Relaxed structures from a DFT study of a free-standing (-111) film of 5 cation layers cut from monoclinic (P21/c) Hf0.5Zr0.5O2; Hf and Zr in alternate planes, with 1 × (O replaced by 2 Cl) on each face per 44 Å² cell

They can include metastable forms, forms that only their symmetry keeps from distorting, and reference structures, such as a clean host or a free molecule. Many lattices were held, and may come from another functional. Learned potentials proposed many of the starting structures, and made any amorphous part.

A film (4 Cl, 10 Hf, 38 O and 10 Zr atoms), relaxed in r2SCAN+rVV10:
62
Lattice="6.7262 0 0 3.2387 6.5365 0 0 0 30.9" pbc="T T F"
Cl 5.311 6.037 7.024
Cl 8.346 4.344 7.283
O 5.532 3.451 8.489
O 6.755 0.119 8.79
O 3.338 2.34 8.792
Zr 3.7 4.487 8.774
Zr 2.028 0.839 9.246
Hf 5.322 1.511 9.193
O 7.244 6.474 9.384
Hf 7.011 4.454 9.518
O 7.352 2.322 9.882
O 5.112 5.349 10.108
O 2.321 4.5 10.306
O 5.137 1.894 11.115
O 2.36 1.113 11.454
O 6.871 4.253 11.647
Zr 7.124 2.036 11.985
O 3.425 6.531 12.104
Hf 5.37 5.649 12.245
Zr 8.862 4.974 12.341
O 4.071 4.071 12.517
Hf 3.843 2.044 12.693
O 7.338 6.394 12.975
O 1.893 2.968 13.188
O 5.792 2.156 13.562
O 5.151 6.057 14.23
O 9.098 5.257 14.603
O 3.615 1.838 14.816
Zr 7.12 6.164 15.126
O 6.918 4.127 15.244
Hf 2.129 3.257 15.386
Zr 5.611 2.57 15.558
O 0.844 1.678 15.673
Hf 3.857 6.192 15.817
O 4.102 4.001 16.125
O 5.384 0.567 16.358
O 5.803 6.264 16.703
O 1.922 3.642 17.376
O 5.863 2.859 17.773
O 3.621 5.983 17.963
Zr 3.889 3.781 18.26
O 3.691 1.737 18.389
Hf 5.611 0.854 18.591
Zr 2.369 0.186 18.69
O 7.579 5.817 18.829
Hf 7.345 3.787 18.966
O 0.85 1.591 19.294
O 5.399 4.713 19.505
O 2.575 3.889 19.832
O 5.392 1.326 20.611
O 2.636 0.483 20.837
O 7.096 3.517 21.068
Zr 0.724 1.371 21.445
O 3.735 5.876 21.491
Hf 5.699 4.989 21.666
Zr 2.397 4.325 21.77
Hf 4.043 1.346 22.13
O 4.418 3.471 22.12
O 7.683 5.73 22.153
O 2.217 2.367 22.476
Cl 6.033 1.434 23.679
Cl 5.574 6.259 23.876
